Relaxed structures from a DFT study of an adlayer of NO on Si-terminated IrSi(011) (axes b < a < c)

They can include metastable forms and reference structures, such as a clean host or a free molecule. Learned potentials proposed many of the starting structures, and made any amorphous part.

A slab (Ir48N15O15Si48), relaxed in rev-vdW-DF2 with the first 48 atoms held:
126
Lattice="13.176 0 0 -5.5698 11.9409 0 0 0 22.5" pbc="T T F"
Si 6.923 2.416 6
Si -0.296 2.818 6
Si 2.237 5.401 6
Si 8.194 5.803 6
Si -2.449 8.386 6
Si 3.507 8.788 6
Si 6.04 11.371 6
Si -1.179 11.774 6
Ir 0.398 0.6 6.788
Ir 4.62 2.107 6.788
Ir 8.888 3.585 6.788
Ir -0.066 5.092 6.788
Ir 4.201 6.571 6.788
Ir 8.423 8.078 6.788
Ir -0.485 9.556 6.788
Ir 3.737 11.063 6.788
Ir 6.696 0.194 7.05
Ir 10.963 1.672 7.05
Ir 2.009 3.179 7.05
Ir 6.277 4.657 7.05
Ir -2.677 6.164 7.05
Ir 1.59 7.643 7.05
Ir 5.812 9.15 7.05
Ir -3.096 10.628 7.05
Si 2.703 0.961 7.837
Si 8.66 1.364 7.837
Si 11.193 3.947 7.837
Si 3.973 4.349 7.837
Si 6.506 6.932 7.837
Si -0.713 7.334 7.837
Si 1.82 9.917 7.837
Si 7.777 10.319 7.837
Si 12.434 0.724 8.916
Si 5.215 1.126 8.916
Si 7.747 3.709 8.916
Si 0.528 4.111 8.916
Si 3.061 6.694 8.916
Si 9.018 7.096 8.916
Si -1.625 9.68 8.916
Si 4.331 10.082 8.916
Ir 10.131 0.415 9.704
Ir 1.222 1.894 9.704
Ir 5.444 3.401 9.704
Ir 9.712 4.879 9.704
Ir 0.758 6.386 9.704
Ir 5.025 7.864 9.704
Ir -3.929 9.371 9.704
Ir 0.339 10.849 9.704
Ir 7.132 5.95 9.944
Ir -1.844 7.497 9.925
Ir 2.435 8.936 9.94
Ir 6.627 10.436 9.914
Ir 7.529 1.526 10.028
Ir 11.792 2.941 9.957
Ir 2.813 4.453 10.005
Ir -2.271 11.926 9.983
Si -1.17 5.248 10.622
Si 4.836 5.631 10.649
Si 2.567 11.254 10.649
Si 7.302 8.25 10.719
Si 0.118 8.651 10.721
Si 3.45 2.245 10.848
Si 9.535 2.626 10.803
Si -4.582 11.61 10.767
Si 0.135 2.026 11.805
Si 6.044 2.365 11.845
Si 3.92 7.894 11.811
Si -3.384 8.365 11.801
Si 5.159 11.206 11.763
Si 8.567 4.826 11.852
Si 1.269 5.36 11.86
Si -0.89 10.938 11.853
Ir -2.672 6.098 12.287
Ir 6.217 4.678 12.438
Ir 1.487 7.67 12.441
Ir 3.139 10.006 12.549
Ir 6.621 0.152 12.636
Ir 10.95 1.506 12.56
Ir -0.627 4.195 12.64
Ir 3.503 5.681 12.592
Ir 5.905 9.014 12.57
Ir -3.186 10.63 12.578
Ir 7.908 7.034 12.66
Ir -1.178 8.601 12.719
Ir 2.007 3.232 12.837
Ir 8.323 2.609 12.942
Ir 7.462 11.773 12.937
Ir 4.087 1.314 13.065
Si 8.993 0.323 13.454
Si 4.354 3.68 13.553
Si -0.528 6.413 13.798
Si 1.811 0.737 13.95
Si 10.635 4.575 14
Si 5.933 6.859 14.102
N 8.609 8.028 14.238
Si 8.083 9.824 14.185
N 11.797 0.689 14.266
N 4.12 6.599 14.252
Si 1.466 9.631 14.318
N 1.484 7.824 14.445
N -0.486 9.389 14.405
N 9.465 3.307 14.505
N 6.124 5.061 14.469
N 0.857 11.363 14.501
N 1.409 2.456 14.559
N 6.415 9.192 14.59
N 3.21 10.104 14.624
N -3.463 10.385 14.734
N 6.885 2.394 14.805
N 4.267 1.217 14.989
O 5.046 4.228 15.027
O 0.566 6.995 15.041
O 3.486 11.489 14.978
N -1.571 5.535 15.208
O 8.924 7.429 15.249
O 0.54 2.9 15.295
O 3.482 6.662 15.276
O 6.202 8.008 15.341
O -3.52 11.709 15.321
O 11.687 0.922 15.421
O -1.086 9.316 15.448
O 0.414 11.843 15.538
O 9.533 2.751 15.609
O 7.241 2.449 15.89
O 4.08 1.796 15.978
O -1.445 5.585 16.417

A slab (Ir48N15O15Si48), relaxed in rev-vdW-DF2 with the first 48 atoms held:
126
Lattice="13.176 0 0 -5.5698 11.9409 0 0 0 22.5" pbc="T T F"
Si 6.923 2.416 6
Si -0.296 2.818 6
Si 2.237 5.401 6
Si 8.194 5.803 6
Si -2.449 8.386 6
Si 3.507 8.788 6
Si 6.04 11.371 6
Si -1.179 11.774 6
Ir 0.398 0.6 6.788
Ir 4.62 2.107 6.788
Ir 8.888 3.585 6.788
Ir -0.066 5.092 6.788
Ir 4.201 6.571 6.788
Ir 8.423 8.078 6.788
Ir -0.485 9.556 6.788
Ir 3.737 11.063 6.788
Ir 6.696 0.194 7.05
Ir 10.963 1.672 7.05
Ir 2.009 3.179 7.05
Ir 6.277 4.657 7.05
Ir -2.677 6.164 7.05
Ir 1.59 7.643 7.05
Ir 5.812 9.15 7.05
Ir -3.096 10.628 7.05
Si 2.703 0.961 7.837
Si 8.66 1.364 7.837
Si 11.193 3.947 7.837
Si 3.973 4.349 7.837
Si 6.506 6.932 7.837
Si -0.713 7.334 7.837
Si 1.82 9.917 7.837
Si 7.777 10.319 7.837
Si 12.434 0.724 8.916
Si 5.215 1.126 8.916
Si 7.747 3.709 8.916
Si 0.528 4.111 8.916
Si 3.061 6.694 8.916
Si 9.018 7.096 8.916
Si -1.625 9.68 8.916
Si 4.331 10.082 8.916
Ir 10.131 0.415 9.704
Ir 1.222 1.894 9.704
Ir 5.444 3.401 9.704
Ir 9.712 4.879 9.704
Ir 0.758 6.386 9.704
Ir 5.025 7.864 9.704
Ir -3.929 9.371 9.704
Ir 0.339 10.849 9.704
Ir 11.773 2.926 9.887
Ir 7.136 5.958 9.943
Ir -1.838 7.464 9.946
Ir 6.64 10.455 9.943
Ir 7.508 1.51 10.019
Ir 2.812 4.465 9.977
Ir 2.433 8.936 9.951
Ir -2.274 11.926 9.992
Si 4.815 5.642 10.622
Si 9.51 2.643 10.706
Si -1.109 5.16 10.729
Si 7.312 8.248 10.706
Si 0.119 8.639 10.733
Si 2.565 11.247 10.651
Si 3.467 2.248 10.796
Si -4.581 11.622 10.755
Si 0.016 2.016 11.76
Si 6 2.337 11.838
Si 8.574 4.842 11.808
Si 3.887 7.904 11.806
Si -3.349 8.307 11.775
Si 5.145 11.235 11.784
Si 1.238 5.412 11.865
Si -0.9 10.938 11.859
Ir -2.613 6.022 12.343
Ir 6.177 4.687 12.368
Ir 10.805 1.689 12.504
Ir 1.486 7.712 12.494
Ir 5.91 8.963 12.54
Ir 3.478 5.686 12.577
Ir 7.948 6.982 12.647
Ir 3.16 10.026 12.564
Ir -3.249 10.629 12.572
Ir 6.643 0.154 12.653
Ir 2.057 3.22 12.652
Ir -1.186 8.626 12.736
Ir 8.187 2.692 12.816
Ir -0.489 4.247 12.94
Ir 7.322 11.729 12.907
Ir 4.072 1.277 13.046
Si 9.009 0.36 13.443
Si 4.351 3.657 13.498
Si 1.754 0.796 13.839
Si -0.603 6.486 13.935
Si 5.916 6.862 14.056
Si 8.156 9.647 14.071
N 10.798 2.79 14.225
Si 10.419 4.629 14.153
N 4.106 6.577 14.248
N 8.691 7.903 14.244
Si 1.468 9.703 14.342
N 1.358 2.527 14.368
N 6.103 5.045 14.396
N -0.498 9.479 14.407
N 1.454 7.891 14.496
N 6.456 9.195 14.548
N 0.901 11.456 14.54
O 0.181 2.986 14.646
N 8.134 3.369 14.577
N 3.225 10.156 14.634
N -3.541 10.443 14.713
N 6.653 11.769 14.68
N 4.199 1.199 14.971
O 5.091 4.167 14.962
O 3.542 11.533 14.973
O 8.884 4.276 15.076
O 0.522 7.097 15.126
O 9.264 7.375 15.18
O -3.701 11.781 15.243
N -1.621 5.543 15.283
O 3.478 6.61 15.28
O 6.253 7.98 15.296
O 11.002 2.364 15.358
O -1.105 9.416 15.447
O 6.068 0.074 15.545
O 12.24 0.176 15.778
O 4.012 1.811 15.938
O -1.429 5.456 16.488

A slab (Ir48N15O15Si48), relaxed in rev-vdW-DF2 with the first 48 atoms held:
126
Lattice="13.176 0 0 -5.5698 11.9409 0 0 0 22.5" pbc="T T F"
Si 6.923 2.416 6
Si -0.296 2.818 6
Si 2.237 5.401 6
Si 8.194 5.803 6
Si -2.449 8.386 6
Si 3.507 8.788 6
Si 6.04 11.371 6
Si -1.179 11.774 6
Ir 0.398 0.6 6.788
Ir 4.62 2.107 6.788
Ir 8.888 3.585 6.788
Ir -0.066 5.092 6.788
Ir 4.201 6.571 6.788
Ir 8.423 8.078 6.788
Ir -0.485 9.556 6.788
Ir 3.737 11.063 6.788
Ir 6.696 0.194 7.05
Ir 10.963 1.672 7.05
Ir 2.009 3.179 7.05
Ir 6.277 4.657 7.05
Ir -2.677 6.164 7.05
Ir 1.59 7.643 7.05
Ir 5.812 9.15 7.05
Ir -3.096 10.628 7.05
Si 2.703 0.961 7.837
Si 8.66 1.364 7.837
Si 11.193 3.947 7.837
Si 3.973 4.349 7.837
Si 6.506 6.932 7.837
Si -0.713 7.334 7.837
Si 1.82 9.917 7.837
Si 7.777 10.319 7.837
Si 12.434 0.724 8.916
Si 5.215 1.126 8.916
Si 7.747 3.709 8.916
Si 0.528 4.111 8.916
Si 3.061 6.694 8.916
Si 9.018 7.096 8.916
Si -1.625 9.68 8.916
Si 4.331 10.082 8.916
Ir 10.131 0.415 9.704
Ir 1.222 1.894 9.704
Ir 5.444 3.401 9.704
Ir 9.712 4.879 9.704
Ir 0.758 6.386 9.704
Ir 5.025 7.864 9.704
Ir -3.929 9.371 9.704
Ir 0.339 10.849 9.704
Ir 11.771 2.933 9.909
Ir 7.136 5.957 9.948
Ir -1.837 7.481 9.939
Ir 6.632 10.441 9.925
Ir 7.524 1.527 10.029
Ir 2.816 4.466 9.998
Ir 2.433 8.941 9.953
Ir -2.268 11.934 9.978
Si 4.836 5.637 10.649
Si -1.122 5.17 10.735
Si 7.308 8.25 10.719
Si 0.117 8.647 10.735
Si 2.559 11.259 10.653
Si -4.568 11.619 10.749
Si 3.466 2.253 10.835
Si 9.52 2.642 10.792
Si 0.072 2.071 11.742
Si 8.586 4.848 11.847
Si 3.907 7.918 11.811
Si -3.363 8.385 11.798
Si 5.137 11.193 11.753
Si 6.047 2.389 11.852
Si 1.236 5.418 11.87
Si -0.888 10.974 11.856
Ir -2.638 6.109 12.306
Ir 6.226 4.703 12.434
Ir 10.923 1.509 12.499
Ir 1.48 7.709 12.496
Ir 3.487 5.704 12.586
Ir 5.907 9.005 12.57
Ir 3.133 10.034 12.565
Ir -3.19 10.678 12.581
Ir 6.604 0.196 12.672
Ir 2.018 3.275 12.725
Ir 7.94 7.054 12.665
Ir -1.181 8.647 12.744
Ir 7.43 11.777 12.881
Ir 8.335 2.648 12.951
Ir -0.545 4.262 12.986
Ir 4.066 1.352 13.097
Si 8.973 0.358 13.458
Si 4.36 3.707 13.54
Si 1.729 0.823 13.912
Si -0.548 6.529 13.899
Si 10.563 4.726 14.113
Si 5.93 6.883 14.091
N 11.77 0.654 14.223
N 4.111 6.621 14.245
N 8.621 8.081 14.235
Si 8.073 9.862 14.168
Si 1.46 9.697 14.346
N 1.272 2.564 14.401
N -0.504 9.471 14.421
N 9.45 3.354 14.511
N 6.127 5.087 14.465
N 1.48 7.896 14.502
N 0.852 11.427 14.543
O 0.064 2.977 14.649
N 6.416 9.21 14.584
N 3.206 10.15 14.64
N -3.507 10.481 14.744
N 6.899 2.443 14.839
N 4.193 1.267 15.011
O 5.036 4.259 15.018
O 3.481 11.539 14.985
O 0.548 7.099 15.13
N -1.719 5.79 15.31
O 3.474 6.699 15.268
O 8.934 7.489 15.254
O 6.211 8.026 15.336
O -3.62 11.82 15.303
O 11.611 0.79 15.386
O -1.111 9.41 15.46
O 9.553 2.76 15.596
O 0.4 11.906 15.574
O 7.276 2.468 15.918
O 4.031 1.84 16.005
O -1.677 5.959 16.512

A slab (Ir48N15O15Si48), relaxed in rev-vdW-DF2 with the first 48 atoms held:
126
Lattice="13.176 0 0 -5.5698 11.9409 0 0 0 22.5" pbc="T T F"
Si 6.923 2.416 6
Si -0.296 2.818 6
Si 2.237 5.401 6
Si 8.194 5.803 6
Si -2.449 8.386 6
Si 3.507 8.788 6
Si 6.04 11.371 6
Si -1.179 11.774 6
Ir 0.398 0.6 6.788
Ir 4.62 2.107 6.788
Ir 8.888 3.585 6.788
Ir -0.066 5.092 6.788
Ir 4.201 6.571 6.788
Ir 8.423 8.078 6.788
Ir -0.485 9.556 6.788
Ir 3.737 11.063 6.788
Ir 6.696 0.194 7.05
Ir 10.963 1.672 7.05
Ir 2.009 3.179 7.05
Ir 6.277 4.657 7.05
Ir -2.677 6.164 7.05
Ir 1.59 7.643 7.05
Ir 5.812 9.15 7.05
Ir -3.096 10.628 7.05
Si 2.703 0.961 7.837
Si 8.66 1.364 7.837
Si 11.193 3.947 7.837
Si 3.973 4.349 7.837
Si 6.506 6.932 7.837
Si -0.713 7.334 7.837
Si 1.82 9.917 7.837
Si 7.777 10.319 7.837
Si 12.434 0.724 8.916
Si 5.215 1.126 8.916
Si 7.747 3.709 8.916
Si 0.528 4.111 8.916
Si 3.061 6.694 8.916
Si 9.018 7.096 8.916
Si -1.625 9.68 8.916
Si 4.331 10.082 8.916
Ir 10.131 0.415 9.704
Ir 1.222 1.894 9.704
Ir 5.444 3.401 9.704
Ir 9.712 4.879 9.704
Ir 0.758 6.386 9.704
Ir 5.025 7.864 9.704
Ir -3.929 9.371 9.704
Ir 0.339 10.849 9.704
Ir 7.129 5.965 9.939
Ir -1.854 7.49 9.921
Ir 2.431 8.932 9.938
Ir 3.32 0 9.959
Ir 7.525 1.525 10.038
Ir 11.791 2.939 9.957
Ir 2.809 4.446 10.005
Ir 6.637 10.433 9.953
Si -1.179 5.258 10.612
Si 4.833 5.631 10.647
Si 0.117 8.646 10.706
Si 2.551 11.252 10.658
Si -4.545 11.612 10.675
Si 9.526 2.641 10.805
Si 7.331 8.212 10.776
Si 3.452 2.244 10.862
Si 5.101 11.178 11.749
Si 0.12 1.982 11.8
Si 8.555 4.867 11.85
Si 3.868 7.861 11.797
Si -3.4 8.327 11.801
Si -0.849 10.938 11.848
Si 6.041 2.378 11.856
Si 1.263 5.318 11.854
Ir -2.657 6.08 12.322
Ir 6.217 4.71 12.437
Ir 1.461 7.633 12.434
Ir -3.151 10.617 12.427
Ir 10.929 1.484 12.546
Ir 3.12 9.987 12.549
Ir -0.627 4.145 12.596
Ir 3.482 5.651 12.592
Ir 5.846 8.963 12.567
Ir 6.617 0.162 12.705
Ir -1.178 8.597 12.689
Ir 2.003 3.155 12.821
Ir 7.408 11.676 12.766
Ir 8.309 2.611 12.927
Ir 7.996 7.189 12.975
Ir 4.087 1.304 13.093
Si 8.978 0.317 13.466
Si 4.362 3.677 13.565
Si -0.541 6.375 13.793
Si 1.765 0.461 13.945
Si 7.926 9.583 13.883
Si 10.674 4.455 13.979
N 11.814 0.61 14.197
Si 5.797 7.002 14.163
N 4.015 6.572 14.286
Si 1.448 9.634 14.322
N 6.086 5.169 14.445
N 1.441 7.827 14.435
N -0.5 9.384 14.376
N 1.405 2.222 14.479
N 9.422 3.289 14.52
N -3.586 10.035 14.459
N 3.198 10.083 14.624
N 0.849 11.362 14.57
N 8.566 6.768 14.72
N 6.299 9.334 14.666
N 6.828 2.397 14.805
N 4.117 1.181 14.993
O 5.074 4.283 15.023
O 0.526 7 15.039
O 3.486 11.463 14.98
N -1.549 5.438 15.193
O -3.676 11.305 15.231
O 3.371 6.52 15.306
O 11.782 0.835 15.357
O 0.686 2.678 15.351
O 6.096 8.085 15.414
O -1.093 9.25 15.42
O 9.484 2.711 15.615
O 0.382 11.827 15.597
O 9.036 7.076 15.737
O 7.195 2.4 15.887
O 3.943 1.736 16.003
O -1.44 5.494 16.406

A slab (Ir48N16O16Si48), relaxed in rev-vdW-DF2 with the first 48 atoms held:
128
Lattice="13.176 0 0 -5.5698 11.9409 0 0 0 22.5" pbc="T T F"
Si 6.923 2.416 6
Si -0.296 2.818 6
Si 2.237 5.401 6
Si 8.194 5.803 6
Si -2.449 8.386 6
Si 3.507 8.788 6
Si 6.04 11.371 6
Si -1.179 11.774 6
Ir 0.398 0.6 6.788
Ir 4.62 2.107 6.788
Ir 8.888 3.585 6.788
Ir -0.066 5.092 6.788
Ir 4.201 6.571 6.788
Ir 8.423 8.078 6.788
Ir -0.485 9.556 6.788
Ir 3.737 11.063 6.788
Ir 6.696 0.194 7.05
Ir 10.963 1.672 7.05
Ir 2.009 3.179 7.05
Ir 6.277 4.657 7.05
Ir -2.677 6.164 7.05
Ir 1.59 7.643 7.05
Ir 5.812 9.15 7.05
Ir -3.096 10.628 7.05
Si 2.703 0.961 7.837
Si 8.66 1.364 7.837
Si 11.193 3.947 7.837
Si 3.973 4.349 7.837
Si 6.506 6.932 7.837
Si -0.713 7.334 7.837
Si 1.82 9.917 7.837
Si 7.777 10.319 7.837
Si 12.434 0.724 8.916
Si 5.215 1.126 8.916
Si 7.747 3.709 8.916
Si 0.528 4.111 8.916
Si 3.061 6.694 8.916
Si 9.018 7.096 8.916
Si -1.625 9.68 8.916
Si 4.331 10.082 8.916
Ir 10.131 0.415 9.704
Ir 1.222 1.894 9.704
Ir 5.444 3.401 9.704
Ir 9.712 4.879 9.704
Ir 0.758 6.386 9.704
Ir 5.025 7.864 9.704
Ir -3.929 9.371 9.704
Ir 0.339 10.849 9.704
Ir 7.539 1.51 9.926
Ir 7.112 5.977 9.925
Ir 6.653 10.458 9.923
Ir 11.776 2.983 9.969
Ir 2.869 4.491 10.047
Ir -1.821 7.471 9.968
Ir 2.418 8.964 10.011
Ir -2.282 11.935 9.962
Si 3.574 2.25 10.842
Si 9.485 2.671 10.828
Si -1.144 5.241 10.797
Si 4.847 5.658 10.762
Si 7.34 8.251 10.772
Si 0.127 8.659 10.793
Si 2.664 11.249 10.804
Si -4.564 11.641 10.77
Si 0.197 2.237 11.806
Si 8.629 5.133 11.818
Si 1.456 5.59 11.817
Si 3.991 8.185 11.844
Si -3.222 8.563 11.791
Si -0.699 11.215 11.825
Si 5.26 11.528 11.836
Si 6.184 2.613 11.864
Ir 6.935 0.4 12.587
Ir 6.328 4.967 12.606
Ir -2.521 6.319 12.642
Ir 6.054 9.313 12.588
Ir 11.105 1.888 12.781
Ir -2.982 10.821 12.754
Ir 2.161 3.363 12.866
Ir 1.661 7.819 12.909
Ir 7.535 11.916 12.947
Ir 4.297 1.435 13.037
Ir 3.701 5.95 13.021
Ir 8.086 7.372 13.033
Ir -0.974 8.943 12.981
Ir 3.386 10.328 13.023
Ir 8.434 2.99 13.055
Ir -0.377 4.437 13.143
Si 9.106 0.719 13.638
Si 1.977 1.054 13.645
Si 4.522 3.743 13.635
Si 10.457 4.117 13.646
Si 5.745 7.144 13.597
Si 1.029 10.161 13.562
Si -0.394 6.761 13.715
Si 8.198 9.724 13.675
N 12.053 0.975 14.407
N 1.017 3.82 14.424
N 2.603 6.861 14.412
N 9.422 6.851 14.358
N -2.063 9.86 14.419
N 5.112 0.739 14.911
N 7.516 3.434 14.904
N 4.124 9.697 14.85
N 5.654 3.913 15.1
N 5.28 8.098 15.111
N 0.659 11.118 15.094
N -2.024 4.599 15.323
N -0.842 6.134 15.414
N 8.285 10.002 15.443
N 1.996 0.94 15.493
N 8.715 1.026 15.476
O 12.364 1.453 15.458
O 9.726 7.181 15.464
O -1.856 10.255 15.524
O 1.141 3.862 15.607
O 2.565 6.929 15.602
O 4.342 10.278 15.848
O 5.349 1.317 15.902
O 8.002 3.918 15.861
O 5.584 4.555 16.107
O 1.277 11.275 16.111
O -3.918 11.917 16.124
O 5.731 8.227 16.208
O 9.424 1.51 16.299
O -1.881 4.063 16.373
O -0.31 6.029 16.471
O 8.087 9.483 16.493

A slab (Ir48N16O16Si48), relaxed in rev-vdW-DF2 with the first 48 atoms held:
128
Lattice="13.176 0 0 -5.5698 11.9409 0 0 0 22.5" pbc="T T F"
Si 6.923 2.416 6
Si -0.296 2.818 6
Si 2.237 5.401 6
Si 8.194 5.803 6
Si -2.449 8.386 6
Si 3.507 8.788 6
Si 6.04 11.371 6
Si -1.179 11.774 6
Ir 0.398 0.6 6.788
Ir 4.62 2.107 6.788
Ir 8.888 3.585 6.788
Ir -0.066 5.092 6.788
Ir 4.201 6.571 6.788
Ir 8.423 8.078 6.788
Ir -0.485 9.556 6.788
Ir 3.737 11.063 6.788
Ir 6.696 0.194 7.05
Ir 10.963 1.672 7.05
Ir 2.009 3.179 7.05
Ir 6.277 4.657 7.05
Ir -2.677 6.164 7.05
Ir 1.59 7.643 7.05
Ir 5.812 9.15 7.05
Ir -3.096 10.628 7.05
Si 2.703 0.961 7.837
Si 8.66 1.364 7.837
Si 11.193 3.947 7.837
Si 3.973 4.349 7.837
Si 6.506 6.932 7.837
Si -0.713 7.334 7.837
Si 1.82 9.917 7.837
Si 7.777 10.319 7.837
Si 12.434 0.724 8.916
Si 5.215 1.126 8.916
Si 7.747 3.709 8.916
Si 0.528 4.111 8.916
Si 3.061 6.694 8.916
Si 9.018 7.096 8.916
Si -1.625 9.68 8.916
Si 4.331 10.082 8.916
Ir 10.131 0.415 9.704
Ir 1.222 1.894 9.704
Ir 5.444 3.401 9.704
Ir 9.712 4.879 9.704
Ir 0.758 6.386 9.704
Ir 5.025 7.864 9.704
Ir -3.929 9.371 9.704
Ir 0.339 10.849 9.704
Ir 7.543 1.517 9.94
Ir -1.38 2.995 9.932
Ir 7.112 5.972 9.921
Ir 6.645 10.448 9.908
Ir 2.866 4.487 10.04
Ir -1.829 7.468 9.98
Ir 2.421 8.969 10.007
Ir -2.289 11.925 9.97
Si 3.548 2.247 10.839
Si 9.492 2.683 10.805
Si -1.154 5.256 10.768
Si 4.84 5.655 10.753
Si 7.347 8.239 10.762
Si 0.127 8.653 10.774
Si 2.658 11.252 10.796
Si -4.579 11.629 10.796
Si 0.201 2.179 11.831
Si 8.614 5.128 11.825
Si 1.431 5.555 11.809
Si 3.983 8.159 11.839
Si -3.229 8.552 11.799
Si -0.706 11.215 11.82
Si 5.273 11.499 11.835
Si 6.138 2.595 11.87
Ir 6.916 0.375 12.61
Ir 11.026 1.919 12.575
Ir 6.294 4.955 12.593
Ir 6.057 9.289 12.554
Ir -2.57 6.322 12.723
Ir 1.649 7.807 12.848
Ir -2.96 10.8 12.785
Ir 2.113 3.355 12.922
Ir 7.514 11.908 12.927
Ir 4.264 1.441 13.04
Ir 8.362 2.963 13.025
Ir -0.451 4.394 12.969
Ir 3.675 5.94 13.007
Ir 8.069 7.382 13.048
Ir -0.961 8.915 12.981
Ir 3.387 10.298 12.976
Si 9.168 0.712 13.523
Si 1.033 10.12 13.547
Si 10.429 4.039 13.641
Si 5.732 7.128 13.594
Si 1.933 1.047 13.662
Si 4.469 3.742 13.651
Si -0.371 6.694 13.713
Si 8.175 9.723 13.685
N 0.875 3.845 14.437
N 9.424 6.801 14.364
N 2.581 6.87 14.383
N -2.042 9.861 14.381
N 12.066 0.614 14.756
N 4.024 9.635 14.842
N 5.127 0.739 14.887
N 7.518 3.374 14.881
N 10.152 0.779 15.091
N 5.641 3.951 15.054
N 5.267 8.083 15.095
N 0.691 11.116 15.064
N 10.822 4.046 15.418
N 2.071 0.904 15.526
N -0.599 6.677 15.482
O 9.674 7.056 15.502
N 8.157 9.991 15.49
O -1.908 10.115 15.536
O 1.073 4.15 15.571
O 2.586 7.005 15.567
O 12.506 1.211 15.672
O 7.978 3.86 15.845
O 5.377 1.315 15.879
O 4.152 10.171 15.875
O 10.045 1.397 16.105
O 5.619 4.604 16.059
O -1.807 4.85 16.124
O 1.288 11.268 16.094
O -3.77 11.848 16.133
O 5.664 8.203 16.213
O -0.105 7.019 16.509
O 8.165 9.337 16.484

A slab (Ir48N16O16Si48), relaxed in rev-vdW-DF2 with the first 48 atoms held:
128
Lattice="13.176 0 0 -5.5698 11.9409 0 0 0 22.5" pbc="T T F"
Si 6.923 2.416 6
Si -0.296 2.818 6
Si 2.237 5.401 6
Si 8.194 5.803 6
Si -2.449 8.386 6
Si 3.507 8.788 6
Si 6.04 11.371 6
Si -1.179 11.774 6
Ir 0.398 0.6 6.788
Ir 4.62 2.107 6.788
Ir 8.888 3.585 6.788
Ir -0.066 5.092 6.788
Ir 4.201 6.571 6.788
Ir 8.423 8.078 6.788
Ir -0.485 9.556 6.788
Ir 3.737 11.063 6.788
Ir 6.696 0.194 7.05
Ir 10.963 1.672 7.05
Ir 2.009 3.179 7.05
Ir 6.277 4.657 7.05
Ir -2.677 6.164 7.05
Ir 1.59 7.643 7.05
Ir 5.812 9.15 7.05
Ir -3.096 10.628 7.05
Si 2.703 0.961 7.837
Si 8.66 1.364 7.837
Si 11.193 3.947 7.837
Si 3.973 4.349 7.837
Si 6.506 6.932 7.837
Si -0.713 7.334 7.837
Si 1.82 9.917 7.837
Si 7.777 10.319 7.837
Si 12.434 0.724 8.916
Si 5.215 1.126 8.916
Si 7.747 3.709 8.916
Si 0.528 4.111 8.916
Si 3.061 6.694 8.916
Si 9.018 7.096 8.916
Si -1.625 9.68 8.916
Si 4.331 10.082 8.916
Ir 10.131 0.415 9.704
Ir 1.222 1.894 9.704
Ir 5.444 3.401 9.704
Ir 9.712 4.879 9.704
Ir 0.758 6.386 9.704
Ir 5.025 7.864 9.704
Ir -3.929 9.371 9.704
Ir 0.339 10.849 9.704
Ir 7.535 1.501 9.924
Ir 7.119 5.993 9.943
Ir -1.828 7.481 9.889
Ir 6.652 10.46 9.934
Ir 11.77 2.964 9.965
Ir 2.398 8.948 9.992
Ir -2.281 11.936 9.95
Ir 2.867 4.496 10.068
Si -1.134 5.233 10.702
Si 4.847 5.663 10.726
Si 3.565 2.244 10.833
Si 9.471 2.671 10.825
Si 7.351 8.25 10.812
Si 0.099 8.656 10.785
Si 2.66 11.233 10.805
Si -4.567 11.634 10.77
Si 0.184 2.212 11.798
Si 8.593 5.143 11.842
Si 1.395 5.568 11.818
Si 3.922 8.185 11.824
Si -3.263 8.459 11.812
Si -0.72 11.174 11.82
Si 5.248 11.516 11.833
Si 6.18 2.574 11.856
Ir -2.476 6.223 12.386
Ir 6.917 0.361 12.581
Ir 6.281 4.955 12.578
Ir 6.036 9.276 12.593
Ir -3.034 10.805 12.688
Ir 11.082 1.886 12.794
Ir 2.135 3.325 12.884
Ir 3.617 5.898 12.938
Ir 1.613 7.801 12.94
Ir 4.288 1.403 13.013
Ir 8.405 2.989 13.045
Ir -1.022 8.919 12.957
Ir 3.378 10.329 13.033
Ir 7.517 11.925 12.988
Ir -0.394 4.395 13.09
Ir 8.088 7.313 13.174
Si 5.641 7.104 13.5
Si 9.073 0.722 13.643
Si 4.479 3.714 13.608
Si 10.417 4.189 13.636
Si 8.198 9.721 13.633
Si 1.003 10.124 13.567
Si 1.982 1.03 13.66
Si -0.526 6.716 13.706
N 12.028 1.01 14.381
N 0.936 3.788 14.412
N 2.544 6.801 14.387
N -2.123 9.799 14.428
N 4.198 9.692 14.821
N 5.103 0.73 14.888
N 7.477 3.46 14.878
N 8.619 6.988 14.931
N 5.612 3.927 15.06
N 5.195 7.945 15.085
N 0.62 11.077 15.099
N -2.163 4.682 15.33
N -1.02 6.161 15.4
N 8.27 10.082 15.407
N 2.072 0.912 15.496
N 8.669 1.015 15.482
O 12.229 1.364 15.503
O -1.862 10.266 15.493
O 1.034 3.833 15.6
O 2.484 6.759 15.576
O 7.953 3.973 15.826
O 9.312 7.197 15.844
O 4.505 10.262 15.802
O 5.356 1.315 15.87
O 1.594 0.024 16.15
O 5.535 4.591 16.054
O 1.245 11.243 16.108
O 5.714 8.037 16.154
O 9.37 1.493 16.315
O 11.017 4.216 16.424
O 7.8 9.68 16.424
O -0.576 6.184 16.507
